Relaxed point defects in Cd2AgInS4 (Pmn21)

Each is one defect in a periodic cell, named by the atoms that it adds and removes. Nearby atoms may have rearranged, and its site needn't be the most stable one. Unless it was free, the lattice is the bulk crystal's, which may come from another functional.

Cd in place of one S atom (Ag6Cd13In6S23, charge -2), relaxed in r2SCAN+rVV10:
48
Lattice="0 7.0855 -6.7271 8.2771 0 -6.7271 -8.2771 -7.0855 -6.7271" pbc="T T T"
S 0.02 -1.05 -17.682
In -0.033 1.176 -16.383
S -0.134 -5.75 -14.48
S -2.139 -2.302 -14.365
S 2.138 -2.271 -14.367
S -4.527 1.116 -14.378
S 6.246 4.852 -14.249
Cd -0.039 0.957 -13.671
In -4.145 -1.134 -13.473
Cd -2.175 -4.681 -13.414
Cd -2.419 2.049 -13.291
Cd 2.316 2.143 -13.332
Ag -0.001 -1.85 -13.159
S 6.294 2.39 -11.115
S -4.082 -1.215 -11.003
S 4.082 -1.188 -10.982
S 4.184 5.962 -10.973
S -1.986 -4.765 -10.936
S 1.934 -4.764 -10.905
S 0.007 -1.246 -10.754
In 0.035 1.314 -10.75
S -2.196 2.482 -10.692
S 2.258 2.506 -10.716
Cd -6.234 -2.315 -10.212
Cd 6.271 4.759 -10.209
Ag -4.135 -5.775 -10.141
Ag -4.28 1.163 -10.087
Ag 4.307 1.178 -10.108
Cd 2.072 4.895 -10.055
Cd -2.097 -2.442 -9.973
Cd 2.108 -2.438 -9.962
S 0.103 1.142 -8.029
S -3.86 1.079 -7.574
S 4.152 1.095 -7.577
S 2.09 4.784 -7.509
S -2.128 -2.541 -7.438
S 2.155 -2.449 -7.432
Cd -1.788 2.368 -6.971
Ag -0.031 -1.123 -6.901
Cd 2.012 2.304 -6.942
Cd -6.419 -4.639 -6.656
In -4.07 -1.208 -6.723
In 4.148 -1.219 -6.709
Ag 0.061 6.108 -6.734
S 2.033 2.379 -4.357
S 0.013 -1.045 -4.286
In 0.013 1.285 -3.477
Cd -2.051 -2.198 -3.342

Cd in place of one S atom (Ag6Cd13In6S23, charge -4), loosely relaxed in r2SCAN+rVV10:
48
Lattice="0 7.0855 -6.7271 8.2771 0 -6.7271 -8.2771 -7.0855 -6.7271" pbc="T T T"
S -0.082 -1.204 -17.713
In 0.687 1.112 -16.702
S -4.156 0.941 -14.586
S 2.047 -2.283 -14.348
S 6.148 4.748 -14.323
S -1.975 -2.336 -14.225
S 4.084 1.101 -14.239
S -0.13 1.354 -14.227
In -4.102 -1.257 -13.545
Cd -2.337 2.236 -13.355
Cd 2.009 2.393 -13.373
Cd -1.928 -4.715 -13.32
Ag 0.117 -1.003 -13.273
Cd 2.586 -4.287 -11.126
S -4.067 -1.633 -11.106
S -3.165 2.187 -10.987
S 6.257 2.351 -10.952
S -1.531 -4.705 -10.853
S 4.347 -1.134 -10.936
S 2.293 2.297 -10.867
S 4.205 5.914 -10.929
S -0.17 -0.506 -10.788
Ag -3.711 -5.784 -10.344
Cd -1.995 4.369 -10.167
Cd 2.098 4.701 -10.196
Cd -6.316 -2.369 -10.134
Cd -1.782 -2.304 -10.103
Cd 1.781 -2.017 -10.094
In -0.251 2.037 -10.079
Cd 6.234 4.702 -10.026
Ag -4.804 0.443 -9.893
Ag 4.272 1.117 -9.896
S 8.143 1.095 -7.841
S -2.227 -2.425 -7.571
S -0.026 1.187 -7.56
S 2.128 4.686 -7.617
S 2.125 -2.248 -7.439
S 4.216 1.185 -7.38
Cd -6.311 -4.938 -6.848
Ag -0.127 -1.237 -6.796
Cd -2.105 2.345 -6.761
Ag 0.023 5.881 -6.769
In 4.172 -1.201 -6.671
Cd 2.021 2.317 -6.686
In -4.199 -1.232 -6.636
S 0.006 -1.195 -4.246
S 2.143 2.265 -4.144
In 0.009 1.142 -3.553

Cd in place of one S atom (Ag6Cd13In6S23, charge -1, atomic moments summing to 0.5 μB), relaxed in r2SCAN+rVV10:
48
Lattice="0 7.0855 -6.7271 8.2771 0 -6.7271 -8.2771 -7.0855 -6.7271" pbc="T T T"
S 0.012 -1.09 -17.72
In -0.021 1.146 -16.479
S -0.07 -5.762 -14.485
S -2.128 -2.289 -14.36
S 2.128 -2.287 -14.375
S -4.314 1.128 -14.346
S 6.209 4.82 -14.26
Cd 0.008 0.998 -13.723
In -4.16 -1.171 -13.468
Cd -2.118 -4.688 -13.438
Ag 0.004 -1.807 -13.177
Cd -2.368 2.272 -13.21
Cd 2.355 2.323 -13.205
S 6.278 2.369 -11.094
S -4.096 -1.231 -11.004
S 4.078 -1.206 -10.989
S 4.168 5.923 -10.975
S -1.991 -4.793 -10.95
S 1.948 -4.779 -10.948
S 0.006 -1.241 -10.767
In 0.011 1.289 -10.676
S -2.215 2.449 -10.672
S 2.234 2.454 -10.665
Ag -4.143 -5.818 -10.15
Cd -6.248 -2.341 -10.222
Cd 6.268 4.745 -10.203
Ag -4.304 1.126 -10.068
Ag 4.325 1.142 -10.076
Cd 2.054 4.88 -10.06
Cd -2.103 -2.465 -10.029
Cd 2.104 -2.463 -9.997
S 0.056 1.186 -7.998
S 4.159 1.118 -7.558
S -2.113 -2.458 -7.482
S 2.13 -2.401 -7.459
S -3.989 1.091 -7.55
S 2.077 4.79 -7.523
Ag -0.021 -1.067 -6.872
Cd -1.871 2.346 -6.94
Cd 2.005 2.312 -6.924
Ag 0.017 6.085 -6.768
Cd -6.311 -4.686 -6.715
In -4.104 -1.214 -6.723
In 4.149 -1.195 -6.711
S -0.001 -1.072 -4.288
S 2.04 2.351 -4.347
In 0.01 1.266 -3.486
Cd -2.058 -2.205 -3.338

Cd in place of one Ag atom (Ag5Cd13In6S24, charge +1), relaxed in r2SCAN+rVV10:
48
Lattice="0 7.0855 -6.7271 8.2771 0 -6.7271 -8.2771 -7.0855 -6.7271" pbc="T T T"
S 0.009 -1.131 -17.636
In 0.002 1.196 -16.849
S -0.003 -5.841 -14.359
S -2.09 -2.329 -14.278
S 2.108 -2.328 -14.281
S -4.128 1.133 -14.288
S 4.142 1.137 -14.281
S 0.005 1.239 -14.345
S 6.186 4.766 -14.273
In -4.161 -1.183 -13.452
Cd 0.009 -1.143 -13.466
Cd -2.084 -4.771 -13.432
Cd -2.105 2.381 -13.432
Cd 2.116 2.387 -13.432
S -4.129 -1.228 -10.991
S 4.143 -1.233 -10.994
S 4.147 5.845 -10.996
S -2.039 -4.765 -10.897
S 2.037 -4.756 -10.909
S 0.008 -1.117 -10.925
S -2.057 2.331 -10.909
S 2.053 2.328 -10.907
S 6.233 2.314 -10.913
Ag -4.153 -5.96 -10.097
Cd -6.214 -2.375 -10.134
Cd -2.077 -2.372 -10.091
Cd 2.092 -2.368 -10.072
Ag -4.152 1.138 -10.08
Ag 4.138 1.134 -10.074
In -0.003 1.258 -10.1
Cd 2.063 4.737 -10.085
Cd 6.219 4.714 -10.134
S -2.095 -2.324 -7.561
S -0.008 1.227 -7.644
S 2.09 -2.317 -7.549
S 4.138 1.128 -7.546
S 2.112 4.749 -7.543
Cd -6.198 -4.768 -6.715
In -4.104 -1.173 -6.721
In 4.144 -1.204 -6.736
Ag -0.003 -1.133 -6.709
Cd 2.071 2.342 -6.725
Cd -2.069 2.368 -6.725
Ag 0.012 5.949 -6.736
S 0.006 -1.132 -4.184
S 2.041 2.315 -4.186
Cd -2.053 -2.348 -3.353
In -0.004 1.197 -3.375

Cd in place of one In atom (Ag6Cd13In5S24, charge -1), loosely relaxed in r2SCAN+rVV10:
48
Lattice="0 7.0855 -6.7271 8.2771 0 -6.7271 -8.2771 -7.0855 -6.7271" pbc="T T T"
S 0.011 -1.188 -17.674
Cd 0.003 1.192 -16.817
S -0.007 -5.835 -14.363
S -2.099 -2.324 -14.291
S 2.102 -2.332 -14.294
S -4.139 1.13 -14.271
S 4.139 1.138 -14.265
S -0.007 1.223 -14.287
S 6.173 4.764 -14.293
In -4.123 -1.194 -13.455
Cd -2.058 2.348 -13.453
Cd 2.044 2.345 -13.453
Cd -2.079 -4.709 -13.41
Ag 0.005 -1.15 -13.424
S -4.137 -1.232 -10.991
S 4.139 -1.217 -11.005
S 4.146 5.838 -10.995
S -2.087 -4.74 -10.921
S 2.091 -4.731 -10.924
S 0.006 -1.127 -10.877
S -2.038 2.333 -10.9
S 2.044 2.341 -10.901
S 6.221 2.315 -10.917
Ag -4.126 -5.947 -10.079
Cd -6.239 -2.363 -10.116
Cd -2.069 -2.389 -10.099
Cd 2.07 -2.386 -10.093
Ag -4.154 1.143 -10.083
Ag 4.122 1.141 -10.074
In 0 1.209 -10.11
Cd 2.064 4.739 -10.081
Cd 6.257 4.736 -10.108
S 0 1.248 -7.635
S -2.104 -2.318 -7.545
S 2.105 -2.32 -7.54
S 4.146 1.127 -7.545
S 2.114 4.757 -7.547
Cd -6.195 -4.722 -6.689
In -4.148 -1.202 -6.749
In 4.141 -1.2 -6.73
Ag -0.001 -1.135 -6.72
Cd -2.08 2.364 -6.728
Cd 2.086 2.354 -6.719
Ag 0.005 5.947 -6.729
S 0.002 -1.121 -4.178
S 2.041 2.301 -4.187
Cd -2.073 -2.352 -3.379
In -0.011 1.217 -3.366

In in place of one S atom (Ag6Cd12In7S23, charge +1), relaxed in r2SCAN+rVV10:
48
Lattice="0 7.0855 -6.7271 8.2771 0 -6.7271 -8.2771 -7.0855 -6.7271" pbc="T T T"
S 0.021 -1.191 -17.609
In 0.287 1.319 -17.336
In 3.235 2.894 -16.704
S 0.042 1.283 -14.716
S -0.147 -5.936 -14.323
S -2.113 -2.271 -14.224
S 4.084 1.041 -14.241
S 6.092 4.691 -14.231
S 2.007 -2.56 -14.104
S -4.341 1.161 -14.071
Cd -2.072 2.243 -13.717
Ag 0.052 -0.994 -13.63
Cd -2.193 -4.695 -13.474
In -4.201 -1.223 -13.456
Cd 1.928 2.315 -13.474
S -2.068 2.389 -11.075
S -2.056 -4.831 -10.95
S -4.236 -1.414 -10.969
S 4.186 -1.281 -11.047
S -0.075 -1.008 -11.027
S 2.032 2.339 -10.958
S 4.152 5.914 -10.895
S 6.181 2.311 -10.84
Cd -2.044 -2.457 -10.164
Ag 4.064 1.073 -10.077
In -0.06 1.33 -10.135
Cd 2.079 4.745 -10.076
Cd 6.227 4.748 -10.044
Ag -4.108 -5.879 -9.885
Cd -6.334 -2.5 -9.938
Ag -3.444 0.624 -9.908
Cd 2.009 -1.405 -9.789
S -0.069 1.251 -7.676
S -2.123 -2.363 -7.612
S 4.038 1.109 -7.562
S 2.056 4.714 -7.55
S 2.059 -2.263 -7.438
In -4.221 -1.356 -6.806
Ag -0.129 -1.097 -6.703
Cd 2.002 2.345 -6.654
Ag -0.047 5.851 -6.669
In 4.144 -1.161 -6.613
Cd -2.131 2.305 -6.627
Cd -6.482 -4.928 -6.24
S 0 -1.147 -4.188
S 2.018 2.231 -4.135
Cd -2.001 -2.332 -3.281
In -0.046 1.174 -3.315

In in place of one S atom (Ag6Cd12In7S23, charge +3), loosely relaxed in r2SCAN+rVV10:
48
Lattice="0 7.0855 -6.7271 8.2771 0 -6.7271 -8.2771 -7.0855 -6.7271" pbc="T T T"
S -0.005 -1.017 -17.331
In -0.112 0.309 -14.892
S -2.059 -2.151 -14.379
S 2.148 -2.133 -14.383
S -3.951 1.159 -14.424
S 0.006 -5.659 -14.22
S 4.146 1.154 -14.246
S 6.18 4.824 -14.133
Cd -2.325 -4.566 -13.656
In -4.122 -1.11 -13.443
Cd -2.284 2.517 -13.172
Cd 2.367 2.517 -13.197
Ag 0.064 -1.814 -13.08
In 0.026 -5.791 -11.511
S -2.09 -4.718 -11.086
S 2.157 -4.731 -11.139
S -4.052 -1.192 -10.998
S 4.05 5.809 -10.99
S 4.163 -1.289 -10.948
S 1.999 2.332 -10.773
S 6.219 2.268 -10.843
S 0.022 -1.162 -10.746
S -2.08 2.313 -10.737
Ag -4.088 -5.996 -10.237
Cd -6.113 -2.359 -10.23
Cd 6.119 4.681 -10.23
Ag 4.091 1.076 -10.112
Cd -2.057 -2.399 -10.03
Cd 2.102 -2.416 -10.048
Ag -4.234 1.114 -10.011
In -0.026 1.188 -9.996
Cd 2.016 4.733 -9.933
S 4.014 1.134 -7.586
S 2.044 -2.357 -7.526
S -2.053 -2.339 -7.505
S -0.024 1.224 -7.545
S 2.092 4.826 -7.398
Cd -5.948 -4.565 -6.994
In 4.074 -1.168 -6.723
In -4.058 -1.15 -6.66
Cd -2.056 2.392 -6.669
Ag -0.009 6.056 -6.719
Ag 0.011 -1.117 -6.607
Cd 2.018 2.382 -6.646
S -0.008 -1.146 -4.091
S 2.043 2.305 -4.096
In -0.007 1.172 -3.341
Cd -2.049 -2.343 -3.214

In in place of one S atom (Ag6Cd12In7S23, charge -1), loosely relaxed in r2SCAN+rVV10:
48
Lattice="0 7.0855 -6.7271 8.2771 0 -6.7271 -8.2771 -7.0855 -6.7271" pbc="T T T"
S 0.009 -1.134 -17.867
In -0.037 1.133 -16.716
S -0.1 -5.725 -14.479
S -2.115 -2.22 -14.366
S 2.076 -2.157 -14.381
S -4.432 1.14 -14.359
S 6.203 4.831 -14.29
In 0.005 1.028 -13.97
Cd -2.173 -4.637 -13.534
In -4.169 -1.132 -13.472
Cd 2.341 2.119 -13.335
Cd -2.345 2.037 -13.236
Ag -0.025 -1.679 -13.119
S -2.005 -4.703 -11.051
S 1.96 -4.712 -11.03
S -4.09 -1.186 -11.005
S 4.094 -1.233 -11.008
S 6.237 2.374 -10.998
S 4.163 5.922 -10.986
S 0.008 -1.139 -10.709
S -2.111 2.387 -10.672
S 2.135 2.417 -10.746
Cd -6.247 -2.282 -10.224
Cd 6.28 4.785 -10.202
Ag -4.032 -5.842 -10.129
Ag 4.209 1.121 -10.113
Ag -4.323 1.205 -10.102
In 0.029 1.291 -10.149
Cd 2.073 4.832 -10.078
Cd -2.106 -2.422 -9.997
Cd 2.099 -2.436 -9.973
S 0.102 1.126 -7.65
S -3.843 1.08 -7.598
S 4.137 1.097 -7.587
S -2.158 -2.578 -7.463
S 2.111 4.754 -7.539
S 2.154 -2.477 -7.445
Ag 0.048 6.09 -6.924
Cd -6.357 -4.567 -6.787
Ag -0.052 -1.287 -6.823
Cd 2.104 2.346 -6.763
Cd -1.876 2.425 -6.812
In -4.075 -1.207 -6.747
In 4.133 -1.213 -6.722
S 0.014 -1.073 -4.245
S 2.078 2.366 -4.222
In 0.006 1.27 -3.474
Cd -2.055 -2.255 -3.376

In in place of one S atom (Ag6Cd12In7S23, charge -3), loosely relaxed in r2SCAN+rVV10:
48
Lattice="0 7.0855 -6.7271 8.2771 0 -6.7271 -8.2771 -7.0855 -6.7271" pbc="T T T"
S 2.27 1.958 -17.649
S -0.074 -1.101 -17.51
In 0.014 1.361 -16.93
S -0.012 1.533 -14.481
S 0.023 -5.804 -14.377
S -2.179 -2.322 -14.38
S 2.132 -2.305 -14.285
S 4.121 1.125 -14.186
S -4.088 1.166 -14.2
S 6.224 4.831 -14.188
Ag -0.063 -0.877 -13.911
Cd -2.061 -4.663 -13.45
In -4.13 -1.171 -13.416
Cd -2.066 2.44 -13.291
Cd 2.083 2.395 -13.325
In 0.08 -1.592 -11.403
S -2.192 -5.039 -10.978
S -4.207 -1.379 -10.99
S 4.094 5.886 -11.006
S 4.318 -1.186 -10.864
S 6.176 2.291 -10.896
S -2.012 2.412 -10.796
S 1.938 2.445 -10.835
In -0.028 0.831 -10.207
Cd 6.114 4.702 -10.16
Cd -2.033 -2.498 -10.103
Cd 2.18 -2.546 -10.148
Cd -6.29 -2.364 -10.068
Ag 3.941 1.18 -10.111
Ag -4.311 -5.983 -9.951
Ag -3.843 0.888 -9.958
Cd 2.043 4.785 -10.031
S 2.178 -2.345 -7.554
S 4.138 1.198 -7.557
S -0.014 1.33 -7.64
S -2.153 -2.313 -7.515
S 2.063 4.845 -7.502
Ag 0.023 -1.115 -6.93
Cd 2.049 2.399 -6.757
Cd -6.175 -4.663 -6.662
In 4.126 -1.138 -6.746
Cd -2.072 2.375 -6.725
In -4.132 -1.207 -6.59
Ag 0.013 6.05 -6.568
S 0.066 -1.071 -4.29
S 2 2.332 -4.203
In -0.035 1.211 -3.399
Cd -1.899 -2.313 -3.281

In in place of one S atom (Ag6Cd12In7S23, charge +2, atomic moments summing to 0.6 μB), relaxed in r2SCAN+rVV10:
48
Lattice="0 7.0855 -6.7271 8.2771 0 -6.7271 -8.2771 -7.0855 -6.7271" pbc="T T T"
S -0.073 -1.091 -17.6
In 0.13 1.299 -16.901
In 2.777 2.893 -16.779
S -0.068 -5.955 -14.383
S -0.04 1.203 -14.376
S 2.029 -2.333 -14.26
S -2.106 -2.381 -14.246
S -4.058 1.059 -14.25
S 4.081 1.114 -14.184
S 6.194 4.712 -14.189
Cd -2.115 -4.775 -13.456
In -4.155 -1.28 -13.467
Ag -0.066 -1.14 -13.46
Cd -2.051 2.397 -13.49
Cd 1.943 2.22 -13.297
S 4.107 -1.439 -11.032
S -4.205 -1.304 -10.991
S -2.023 -4.778 -10.933
S -0.121 -0.986 -10.932
S 6.124 2.26 -10.853
S -2.151 2.446 -10.936
S 4.125 5.841 -10.908
S 2.03 2.295 -10.804
Ag -4.107 -5.925 -10.091
Cd -2.095 -2.418 -10.114
Cd -6.345 -2.349 -10.114
In -0.149 1.364 -10.084
Ag 4.077 0.934 -10.049
Cd 2.05 4.734 -10.021
Cd 6.198 4.687 -10.049
Ag -3.687 0.796 -9.871
Cd 1.993 -1.122 -9.706
S 2.17 -2.444 -7.574
S -2.093 -2.304 -7.583
S -0.025 1.199 -7.624
S 4.095 1.035 -7.528
S 2.072 4.698 -7.501
Cd -6.172 -4.806 -7.419
In -4.164 -1.273 -6.787
Ag 0.048 -1.198 -6.762
Cd 2.064 2.307 -6.666
In 4.172 -1.261 -6.619
Cd -2.074 2.317 -6.645
Ag 0.021 5.897 -6.637
S 0.005 -1.188 -4.236
S 1.991 2.289 -4.11
In -0.087 1.133 -3.412
Cd -2.014 -2.273 -3.226

In in place of one S atom (Ag6Cd12In7S23, charge -2, atomic moments summing to 0.5 μB), relaxed in r2SCAN+rVV10:
48
Lattice="0 7.0855 -6.7271 8.2771 0 -6.7271 -8.2771 -7.0855 -6.7271" pbc="T T T"
S 0.011 -1.068 -17.821
In -0.048 1.231 -16.612
S -0.102 -5.749 -14.483
S -2.102 -2.28 -14.36
S 2.136 -2.285 -14.392
S -4.402 1.116 -14.364
S 6.211 4.839 -14.28
In -0.028 0.931 -13.916
Cd -2.184 -4.664 -13.547
In -4.117 -1.148 -13.479
Cd 2.24 2.16 -13.373
Cd -2.293 2.129 -13.311
Ag 0.035 -1.664 -13.131
S -2.034 -4.713 -11.066
S 1.981 -4.727 -11.018
S -4.092 -1.198 -11.009
S 4.091 -1.238 -11
S 6.253 2.392 -11.016
S 4.168 5.915 -10.978
S 2.13 2.416 -10.755
S 0.006 -1.203 -10.671
S -2.116 2.387 -10.692
Cd -6.262 -2.265 -10.216
Ag 4.22 1.132 -10.161
In 0.019 1.247 -10.227
Cd 6.302 4.805 -10.181
Ag -4.062 -5.84 -10.134
Ag -4.298 1.185 -10.092
Cd 2.077 4.822 -10.065
Cd 2.107 -2.459 -9.951
Cd -2.121 -2.447 -9.982
S 0.094 1.134 -7.7
S -3.9 1.128 -7.579
S 4.123 1.101 -7.625
S -2.177 -2.478 -7.45
S 2.121 4.768 -7.528
S 2.162 -2.424 -7.429
Ag 0.055 6.081 -6.867
Cd -6.336 -4.636 -6.769
Ag -0.041 -1.261 -6.813
Cd 2.091 2.348 -6.797
Cd -1.883 2.415 -6.841
In -4.121 -1.17 -6.749
In 4.141 -1.191 -6.717
S 0.013 -1.077 -4.232
S 2.066 2.379 -4.25
In 0.009 1.273 -3.476
Cd -2.06 -2.269 -3.367

In in place of one Ag atom (Ag5Cd12In7S24, charge +2), relaxed in r2SCAN+rVV10:
48
Lattice="0 7.0855 -6.7271 8.2771 0 -6.7271 -8.2771 -7.0855 -6.7271" pbc="T T T"
S 0.007 -1.144 -17.643
In -0.001 1.175 -16.88
S -0.004 -5.85 -14.365
S -2.052 -2.308 -14.266
S 2.072 -2.303 -14.267
S 4.15 1.15 -14.286
S -4.13 1.151 -14.302
S 0.006 1.21 -14.327
S 6.19 4.773 -14.26
In 0.008 -1.137 -13.477
Cd -2.077 -4.813 -13.415
In -4.178 -1.148 -13.432
Cd -2.134 2.403 -13.406
Cd 2.155 2.417 -13.412
S -4.133 -1.214 -10.977
S 4.148 -1.232 -10.986
S 0.006 -1.103 -10.976
S 4.145 5.835 -10.996
S -2.042 -4.774 -10.88
S 2.031 -4.76 -10.901
S -2.07 2.339 -10.899
S 2.072 2.328 -10.9
S 6.231 2.293 -10.913
Cd -6.221 -2.389 -10.172
Cd 6.218 4.692 -10.184
Ag -4.161 -5.98 -10.111
Cd -2.101 -2.384 -10.102
Cd 2.118 -2.381 -10.071
Ag -4.158 1.148 -10.073
Ag 4.143 1.126 -10.055
In -0.001 1.314 -10.102
Cd 2.062 4.741 -10.082
S -0.01 1.209 -7.66
S -2.111 -2.325 -7.58
S 2.071 -2.308 -7.559
S 4.135 1.136 -7.537
S 2.142 4.742 -7.542
Ag 0.033 5.937 -6.752
Cd -6.213 -4.802 -6.704
In 4.142 -1.202 -6.739
In -4.08 -1.135 -6.699
Ag -0.021 -1.136 -6.701
Cd 2.059 2.333 -6.72
Cd -2.053 2.376 -6.725
S 0.007 -1.139 -4.188
S 2.043 2.306 -4.181
In -0.004 1.185 -3.382
Cd -2.045 -2.337 -3.332

In in place of one Ag atom (Ag5Cd12In7S24, charge +1, atomic moments summing to 0.7 μB), relaxed in r2SCAN+rVV10:
48
Lattice="0 7.0855 -6.7271 8.2771 0 -6.7271 -8.2771 -7.0855 -6.7271" pbc="T T T"
S 0.004 -1.119 -17.596
In -0.007 1.224 -16.851
S 0.001 -5.837 -14.361
S -2.207 -2.381 -14.318
S -4.115 1.112 -14.292
S 4.151 1.142 -14.273
S 0.003 1.306 -14.35
S 6.188 4.78 -14.262
In -4.221 -1.199 -13.458
In 0.012 -1.187 -13.529
Cd -2.095 -4.797 -13.444
Cd -2.127 2.388 -13.406
Cd 2.134 2.397 -13.415
S -4.131 -1.211 -10.999
S 4.153 -1.23 -10.994
S 4.134 5.85 -11.003
S -2.052 -4.761 -10.913
S 2.036 -4.755 -10.923
S 0.002 -1.104 -10.891
S -2.062 2.335 -10.887
S 2.054 2.326 -10.895
S 6.238 2.303 -10.921
Cd 6.2 4.704 -10.166
Ag -4.151 -5.965 -10.093
Cd -6.203 -2.376 -10.147
Cd -2.094 -2.374 -10.089
Cd 2.098 -2.37 -10.082
Ag -4.166 1.145 -10.067
Ag 4.143 1.134 -10.071
In -0.005 1.27 -10.076
Cd 2.064 4.734 -10.08
S -6.037 -2.372 -7.581
S -2.037 -2.332 -7.56
S 2.096 -2.323 -7.56
S 4.123 1.121 -7.552
S -0.009 1.234 -7.624
S 2.044 4.75 -7.54
Cd -6.18 -4.79 -6.726
In -4.028 -1.167 -6.719
In 4.134 -1.205 -6.743
Ag 0.026 -1.124 -6.706
Cd 2.073 2.346 -6.721
Cd -2.067 2.384 -6.728
Ag -0.009 5.972 -6.693
S 0.01 -1.134 -4.185
S 2.046 2.313 -4.186
In 0.002 1.194 -3.379
Cd -2.049 -2.338 -3.34

In in place of one Cd atom (Ag6Cd11In7S24, charge +1), loosely relaxed in r2SCAN+rVV10:
48
Lattice="0 7.0855 -6.7271 8.2771 0 -6.7271 -8.2771 -7.0855 -6.7271" pbc="T T T"
S 0 -1.131 -17.639
In -0.032 1.191 -16.839
S 0.006 1.222 -14.379
S 0.051 -5.808 -14.341
S 2.107 -2.395 -14.26
S -2.102 -2.303 -14.289
S 4.126 1.11 -14.292
S 6.186 4.765 -14.266
S -4.179 1.161 -14.24
Cd -2.099 -4.695 -13.44
In -4.156 -1.236 -13.45
Ag 0.002 -1.145 -13.447
Cd -2.037 2.377 -13.437
Cd 2.08 2.35 -13.438
S 2.032 -4.755 -10.99
S 4.148 -1.252 -10.996
S -4.149 -1.231 -10.988
S 4.138 5.861 -10.991
S -2.051 -4.75 -10.907
S 0.004 -1.126 -10.924
S -2.045 2.321 -10.912
S 2.041 2.319 -10.909
S 6.235 2.312 -10.907
Ag -4.144 -5.948 -10.068
Cd -6.23 -2.373 -10.119
Cd -2.057 -2.34 -10.093
Cd 2.058 -2.321 -10.078
Ag -4.143 1.143 -10.093
Ag 4.126 1.124 -10.09
In -0.002 1.205 -10.092
Cd 2.067 4.72 -10.092
Cd 6.202 4.717 -10.109
S -2.086 -2.329 -7.558
S 2.103 -2.34 -7.552
S 4.163 1.126 -7.556
S -0.009 1.23 -7.627
S 2.086 4.76 -7.547
In -6.196 -4.732 -6.735
In -4.101 -1.203 -6.722
In 4.14 -1.204 -6.733
Ag 0.015 -1.139 -6.71
Cd 2.085 2.341 -6.748
Cd -2.088 2.356 -6.73
Ag -0.001 5.948 -6.72
S 0.005 -1.132 -4.173
S 2.057 2.32 -4.193
In 0.011 1.204 -3.414
Cd -2.055 -2.366 -3.347

In in place of one Cd atom (Ag6Cd11In7S24, charge -1), relaxed in r2SCAN+rVV10:
48
Lattice="0 7.0855 -6.7271 8.2771 0 -6.7271 -8.2771 -7.0855 -6.7271" pbc="T T T"
S -0.12 -1.164 -17.757
S 1.951 2.181 -17.507
In -0.018 1.039 -16.628
S 1.931 -1.426 -14.738
S 0.25 -5.682 -14.329
S -2.046 -2.463 -14.266
S -4.146 0.98 -14.345
S 6.239 4.82 -14.305
S 4.263 1.25 -14.204
S -0.151 1.319 -14.186
In -4.082 -1.298 -13.523
Cd 2.078 2.288 -13.493
Cd -1.936 -4.861 -13.392
Cd -2.286 2.398 -13.419
Ag -0.107 -1.152 -13.323
S -4.095 -1.27 -11.065
S 4.06 -1.274 -11.043
S 4.126 5.766 -10.994
S -1.995 -4.841 -10.866
S -2.093 2.302 -10.87
S 2.028 2.274 -10.919
S 6.259 2.254 -10.888
S -0.01 -1.194 -10.832
Cd -6.26 -2.37 -10.312
Ag -4.124 -6.005 -10.123
Cd 2.048 -2.495 -10.055
Cd -2.101 -2.447 -10.068
Ag 4.122 1.079 -10.072
In -0.033 1.172 -10.124
Cd 2.029 4.673 -10.089
Cd 6.207 4.65 -10.064
Ag -4.196 1.073 -10.016
S 0.026 1.2 -7.649
S 2.097 4.696 -7.55
S -2.165 -2.282 -7.53
S 2.09 -2.343 -7.511
S 4.23 1.083 -7.531
In -4.245 -1.152 -6.811
Cd 2.13 2.284 -6.779
Ag 0.075 6.111 -6.832
In -5.868 -4.164 -6.675
In 4.157 -1.257 -6.731
Ag -0.028 -1.171 -6.697
Cd -1.958 2.439 -6.694
S -0.01 -1.134 -4.153
S 2.066 2.283 -4.239
Cd -2.119 -2.355 -3.399
In 0.043 1.2 -3.308
